Relaxed structures: Al0.0625Ga0.9375P/GaAs0.375P0.625 on GaP(001)

Each layer is strained to the substrate's lattice, and an alloy is one quasirandom cell.

A superlattice of the two layers (Al2As11Ga46P37), relaxed in r2SCAN:
96
Lattice="7.6863 0 0 0 7.6863 0 0 0 33.0782" pbc="T T T"
Ga 3.855 3.846 0.72
Ga 7.672 3.877 0.686
Al 7.675 7.647 0.691
Ga 3.857 7.684 0.721
P 1.913 3.85 2.047
P 1.915 7.679 2.049
P 5.772 3.85 2.073
P 5.773 7.679 2.075
Ga 1.914 1.923 3.404
Ga 5.772 1.923 3.421
Ga 1.923 5.763 3.418
Ga 5.764 5.764 3.435
P 0.004 1.922 4.777
P 3.839 1.923 4.763
P 0.004 5.764 4.781
P 3.839 5.763 4.78
Ga 0.002 0.001 6.133
Ga 3.842 0.004 6.128
Ga 0.002 3.842 6.133
Ga 3.842 3.84 6.128
P 1.923 0.001 7.486
P 5.764 0.001 7.486
P 1.924 3.842 7.485
P 5.763 3.842 7.485
Ga 1.923 1.923 8.839
Ga 5.764 1.923 8.843
Ga 1.923 5.763 8.838
Ga 5.764 5.763 8.842
P 0.003 1.921 10.197
P 3.84 1.922 10.196
P 0.003 5.765 10.198
P 3.84 5.765 10.196
Al 0.006 0.002 11.556
Ga 3.838 0 11.552
Ga 0.005 3.841 11.552
Ga 3.838 3.843 11.551
P 1.924 0.003 12.923
P 5.763 0.002 12.898
P 1.924 3.841 12.921
P 5.763 3.841 12.896
Ga 5.763 5.764 14.244
Ga 1.931 1.923 14.289
Ga 5.754 1.923 14.253
Ga 1.924 5.764 14.277
P 3.861 1.923 15.642
P 7.669 1.922 15.615
P 3.861 5.763 15.619
P 7.669 5.764 15.614
Ga 7.641 0.001 16.967
Ga 7.641 3.843 16.967
Ga 3.889 3.857 16.989
Ga 3.889 7.672 16.987
As 1.913 3.853 18.383
P 5.774 3.852 18.384
As 1.914 7.676 18.382
P 5.773 7.678 18.383
Ga 5.767 1.921 19.728
Ga 1.921 1.921 19.808
Ga 1.878 5.765 19.845
Ga 5.805 5.765 19.764
As 3.863 1.922 21.22
As 7.668 1.922 21.219
As 3.86 5.765 21.216
P 7.667 5.765 21.205
Ga 7.678 3.895 22.618
Ga 7.678 7.635 22.618
Ga 3.85 3.846 22.671
Ga 3.85 7.683 22.671
P 1.905 3.859 23.998
P 5.78 3.859 24.001
P 1.905 7.671 23.998
P 5.78 7.671 24.001
Ga 1.871 1.922 25.339
Ga 5.812 1.922 25.324
Ga 1.919 5.765 25.385
Ga 5.768 5.765 25.372
As 3.853 1.921 26.738
P 7.673 1.922 26.734
P 3.856 5.765 26.734
P 7.675 5.765 26.735
Ga 7.646 3.845 28.088
Ga 3.887 3.895 28.137
Ga 3.887 7.635 28.14
Ga 7.646 7.685 28.089
As 1.908 3.862 29.52
P 5.783 3.861 29.513
As 1.906 7.668 29.523
P 5.784 7.67 29.515
Ga 5.768 1.924 30.849
Ga 1.921 1.924 30.937
Ga 5.82 5.763 30.906
Ga 1.864 5.763 30.995
As 3.867 1.922 32.345
As 7.663 1.917 32.346
As 3.864 5.765 32.344
P 7.661 5.765 32.367
